Relaxed structures: I4/m Ga2Te5(100) on Fm-3m CaF2(111)

1 cell of Ga2Te5(100) on 4 of CaF2(111), with [001] along [1-21]; the film is strained by −3.1% and −4.3% in the plane and +1.7% along its normal. The learned potential PET-MAD placed the film on the substrate, for up to three pairs of terminations. DFT then relaxed up to 6 Å on each side of the interface, with the rest of the substrate held and the rest of the film rigid, and the same atoms of each slab alone.

The interface (24 Ca, 48 F, 12 Ga and 30 Te atoms), relaxed in r2SCAN+rVV10:
114
Lattice="0 6.6465 0 -7.6747 0 0 0 0 57.6" pbc="T T F"
F -7.67 0.002 7.278
F -3.833 0.002 7.278
F -5.752 3.325 7.278
F -1.914 3.325 7.278
Ca -5.754 1.106 8.087
Ca -1.917 1.106 8.087
Ca -7.673 4.429 8.087
Ca -3.835 4.429 8.087
F -7.67 2.216 8.877
F -3.833 2.216 8.877
F -5.752 5.539 8.877
F -1.914 5.539 8.877
F -5.756 1.107 10.419
F -1.918 1.107 10.419
F -3.837 4.431 10.419
F 0 4.431 10.419
Ca -3.841 2.215 11.203
Ca -0.004 2.215 11.203
Ca -5.76 5.538 11.203
Ca -1.922 5.538 11.203
F -5.756 3.322 11.992
F -1.919 3.322 11.992
F -3.837 6.645 11.992
F 0 6.645 11.992
F -3.837 2.216 13.563
F 0 2.216 13.563
F -5.756 5.539 13.563
F -1.919 5.539 13.563
Ca -3.837 0 14.346
Ca 0 0 14.346
Ca -5.756 3.323 14.346
Ca -1.919 3.323 14.346
F -5.756 1.108 15.13
F -1.919 1.108 15.13
F -3.837 4.431 15.13
F 0 4.431 15.13
F -3.837 0 16.696
F 0 0 16.696
F -5.756 3.323 16.696
F -1.919 3.323 16.696
Ca -5.756 1.108 17.48
Ca -1.919 1.108 17.48
Ca -3.837 4.431 17.48
Ca 0 4.431 17.48
F -3.837 2.216 18.263
F 0 2.216 18.263
F -5.756 5.539 18.263
F -1.919 5.539 18.263
F -5.76 1.11 19.828
F -1.921 1.107 19.825
F -3.841 4.43 19.825
F -0.003 4.431 19.827
Ca -3.838 2.217 20.605
Ca -0.009 2.22 20.605
Ca -5.759 5.541 20.597
Ca -1.923 5.532 20.604
F -3.836 0 21.381
F -0.009 0.005 21.387
F -5.76 3.324 21.393
F -1.929 3.319 21.397
F -3.842 2.206 22.944
F -0.019 2.233 22.941
F -1.926 5.52 22.936
F -5.758 5.553 22.92
Ca -0.007 0.005 23.698
Ca -5.766 3.33 23.709
Ca -3.844 6.642 23.7
Ca -1.932 3.318 23.755
F -5.793 1.129 24.518
F -1.918 1.062 24.512
F -3.867 4.42 24.504
F -7.645 4.472 24.524
Te -1.29 3.128 27.226
Te -4.247 6.444 27.162
Ga -2.824 1.526 28.531
Ga -2.805 4.742 28.54
Te -6.733 6.463 28.889
Te -4.397 3.138 29.953
Te -1.711 6.464 30.258
Te -0.445 3.129 31.083
Te -5.316 6.459 31.276
Te -3.039 3.14 32.646
Ga -6.894 4.809 32.649
Ga -6.865 1.475 32.667
Te -0.687 6.472 34.062
Te -5.589 3.16 34.218
Te -4.329 6.448 35.169
Te -1.569 3.137 35.32
Ga -3.056 1.485 36.725
Ga -3.028 4.799 36.743
Te -6.877 6.464 36.722
Te -4.525 3.148 38.139
Te -1.752 6.483 38.295
Te -0.491 3.124 39.245
Te -5.406 6.461 39.396
Ga -6.865 1.475 40.819
Te -3.039 3.14 40.798
Ga -6.894 4.809 40.802
Te -0.687 6.472 42.215
Te -5.589 3.16 42.371
Te -4.329 6.448 43.321
Te -1.569 3.137 43.472
Ga -3.056 1.485 44.878
Ga -3.028 4.799 44.895
Te -6.877 6.464 44.875
Te -4.622 3.148 46.251
Te -1.794 6.48 46.444
Te -0.565 3.151 47.265
Te -5.552 6.47 47.579
Te -3.218 3.146 48.648
Ga -7.14 1.44 48.992
Ga -7.141 4.857 48.994
Te -0.943 6.473 50.337
Te -5.711 3.149 50.381

The strained slab of I4/m Ga2Te5(100) alone (12 Ga and 30 Te atoms), relaxed in r2SCAN+rVV10:
42
Lattice="0 6.6465 0 -7.6747 0 0 0 0 38.4" pbc="T T F"
Te -1.356 3.137 7.623
Te -4.271 6.461 7.568
Ga -2.842 1.527 8.968
Ga -2.842 4.746 8.968
Te -6.731 6.465 9.332
Te -4.424 3.137 10.381
Te -1.736 6.46 10.682
Te -0.475 3.128 11.515
Te -5.333 6.46 11.728
Ga -6.899 1.475 13.102
Te -3.073 3.14 13.081
Ga -6.928 4.809 13.084
Te -0.721 6.472 14.498
Te -5.623 3.16 14.654
Te -4.363 6.448 15.604
Te -1.602 3.137 15.755
Ga -3.09 1.485 17.161
Ga -3.062 4.799 17.178
Te -6.91 6.464 17.157
Te -4.559 3.148 18.574
Te -1.785 6.483 18.73
Te -0.525 3.124 19.68
Te -5.44 6.461 19.831
Te -3.073 3.14 21.234
Ga -6.928 4.809 21.237
Ga -6.899 1.475 21.254
Te -0.721 6.472 22.65
Te -5.623 3.16 22.806
Te -4.363 6.448 23.756
Te -1.602 3.137 23.907
Ga -3.09 1.485 25.313
Ga -3.062 4.799 25.33
Te -6.91 6.464 25.31
Te -4.656 3.148 26.686
Te -1.828 6.48 26.879
Te -0.599 3.151 27.7
Te -5.586 6.47 28.014
Te -3.252 3.146 29.083
Ga -7.174 1.44 29.428
Ga -7.175 4.857 29.429
Te -5.745 3.149 30.816
Te -0.977 6.473 30.772
